Relaxed surfaces of ScGeHf2AsIr (Pmmn)

Miller indices refer to the conventional cell with roughly a = 3.8 Å, b = 3.9 Å, c = 15.8 Å. A slab's termination, or an adsorbate's site, needn't be the most stable one. Unless it was free, the lattice is the bulk crystal's, which may come from another functional.

A (001) slab (2 As, 2 Ge, 4 Hf, 2 Ir and 2 Sc atoms), relaxed in RPBE:
12
Lattice="3.7883 0 0 0 3.9862 0 0 0 28.135" pbc="T T F"
As 0.947 0.997 7.39
Sc 2.841 2.99 7.771
Hf 0.947 0.997 10.132
Ge 2.841 2.99 10.573
Ir 2.841 0.997 12.376
Hf 0.947 2.99 13.045
Hf 2.841 0.997 15.09
Ir 0.947 2.99 15.759
Ge 0.947 0.997 17.562
Hf 2.841 2.99 18.003
Sc 0.947 0.997 20.364
As 2.841 2.99 20.745

A (001) slab with CO added as an adsorbate (8 As, 1 C, 8 Ge, 16 Hf, 8 Ir, 1 O and 8 Sc atoms), relaxed in RPBE with the first 24 atoms held:
50
Lattice="0 7.9724 0 -7.5766 -3.9862 0 0 0 28.135" pbc="T T F"
As -6.63 -2.99 6.14
As -6.63 0.997 6.14
As -2.841 0.997 6.14
As -2.841 4.983 6.14
Sc -4.735 -0.997 6.521
Sc -4.735 2.99 6.521
Sc -0.947 2.99 6.521
Sc -0.947 6.976 6.521
Hf -6.63 -2.99 8.882
Hf -6.63 0.997 8.882
Hf -2.841 0.997 8.882
Hf -2.841 4.983 8.882
Ge -4.735 -0.997 9.323
Ge -4.735 2.99 9.323
Ge -0.947 2.99 9.323
Ge -0.947 6.976 9.323
Ir -4.735 0.997 11.126
Ir -0.947 0.997 11.126
Ir -4.735 4.983 11.126
Ir -0.947 4.983 11.126
Hf -6.63 -0.997 11.795
Hf -2.841 -0.997 11.795
Hf -6.63 2.99 11.795
Hf -2.841 2.99 11.795
Hf -4.735 0.998 13.842
Hf -0.947 0.998 13.842
Hf -4.735 4.984 13.843
Hf -0.947 4.984 13.843
Ir -6.629 -0.995 14.509
Ir -2.841 -0.993 14.506
Ir -6.629 2.991 14.509
Ir -2.841 2.989 14.506
Ge -6.632 -2.988 16.316
Ge -6.627 0.998 16.316
Ge -2.842 0.998 16.319
Ge -2.842 4.984 16.319
Hf -4.733 -1 16.75
Hf -4.733 2.996 16.75
Hf -0.95 2.996 16.75
Hf -0.95 6.973 16.751
Sc -6.631 -2.988 19.113
Sc -6.63 0.998 19.113
Sc -2.842 0.999 19.113
Sc -2.842 4.985 19.174
As -4.747 -0.982 19.484
As -4.747 2.979 19.484
As -0.937 2.979 19.484
As -0.937 6.99 19.484
C -2.847 4.986 21.502
O -2.849 4.988 22.65
